Relaxed structures: Zn0.125Cd0.875Se/CdSe on Zn0.25Cd0.75Se(001)

Each layer is strained to the substrate's lattice, and an alloy is one quasirandom cell.

Bulk CdSe, strained in its (001) plane (CdSe), relaxed in r2SCAN+rVV10:
{"group": "I-4m2", "cell": {"a": 4.241, "c": 6.288}, "sites": [["Cd", "2d", 0, 0.5, 0.75], ["Se", "2b", 0, 0, 0.5]]}

A superlattice of the two layers (44 Cd, 48 Se and 4 Zn atoms), relaxed in r2SCAN:
96
Lattice="8.4825 0 0 0 8.4825 0 0 0 37.281" pbc="T T T"
Cd 8.449 4.225 0.741
Cd 4.274 0.024 0.765
Zn 8.453 0.036 0.78
Cd 4.279 4.217 0.755
Se 2.011 0.009 2.156
Se 6.471 0.116 2.269
Se 2.121 4.24 2.255
Se 6.367 4.127 2.369
Cd 2.11 2.097 3.781
Zn 6.387 2.099 3.77
Cd 2.102 6.393 3.761
Cd 6.379 6.388 3.758
Se 4.36 2.106 5.203
Se 8.374 2.119 5.235
Se 0 6.361 5.339
Se 4.239 6.365 5.307
Cd 4.257 0.025 6.844
Cd 4.26 4.207 6.847
Cd 8.466 0.029 6.852
Cd 8.469 4.21 6.86
Se 2.12 0.008 8.401
Se 6.361 -0.001 8.43
Se 2.117 4.237 8.428
Se 6.369 4.241 8.456
Cd 2.091 2.107 9.999
Cd 6.39 2.105 10.008
Cd 2.087 6.381 10.01
Cd 6.386 6.377 10.016
Se 4.239 2.121 11.519
Se 4.243 6.361 11.55
Se -0.001 2.013 11.621
Se 8.468 6.48 11.653
Cd 4.269 0.017 13.102
Zn 8.46 0.026 13.085
Cd 4.273 4.224 13.097
Cd 8.457 4.231 13.077
Se 2.006 0.005 14.486
Se 6.479 0.111 14.584
Se 2.119 4.24 14.602
Se 6.37 4.131 14.699
Cd 2.106 2.086 16.118
Zn 6.393 2.092 16.088
Cd 2.097 6.4 16.098
Cd 6.386 6.395 16.082
Se 4.367 2.09 17.516
Se 8.368 2.11 17.569
Se 4.245 6.379 17.629
Se 8.479 6.367 17.684
Cd 4.266 4.203 19.133
Cd 4.266 0.029 19.18
Cd 8.461 0.031 19.205
Cd 8.462 4.205 19.188
Se 2.13 0.021 20.74
Se 2.138 4.214 20.716
Se 6.356 0.005 20.792
Se 6.348 4.229 20.768
Cd 2.125 2.124 22.34
Cd 2.126 6.353 22.291
Cd 6.359 6.352 22.342
Cd 6.358 2.124 22.36
Se 0.007 2.121 23.919
Se 4.235 2.12 23.927
Se 0.016 6.358 23.895
Se 4.227 6.359 23.902
Cd 0.004 4.247 25.488
Cd 4.238 4.247 25.492
Cd 0.004 8.474 25.488
Cd 4.237 8.474 25.492
Se 2.121 4.241 27.068
Se 6.362 4.242 27.062
Se 2.121 8.481 27.073
Se 6.361 8.48 27.067
Cd 2.125 2.123 28.648
Cd 6.356 2.123 28.647
Cd 2.125 6.358 28.646
Cd 6.356 6.358 28.645
Se 0.001 2.128 30.218
Se 4.239 2.135 30.237
Se 4.239 6.347 30.231
Se 0 6.355 30.211
Cd 0.004 4.245 31.801
Cd 4.234 4.245 31.843
Cd 0.005 8.478 31.778
Cd 4.232 8.478 31.792
Se 6.367 8.475 33.343
Se 2.097 4.258 33.419
Se 6.382 4.25 33.396
Se 2.111 8.467 33.367
Cd 2.082 2.098 34.948
Cd 6.396 2.098 34.931
Cd 2.079 6.386 35.005
Cd 6.395 6.387 34.959
Se 4.247 2.119 36.45
Se 4.259 6.364 36.506
Se 8.472 2.004 36.569
Se 8.453 6.49 36.626
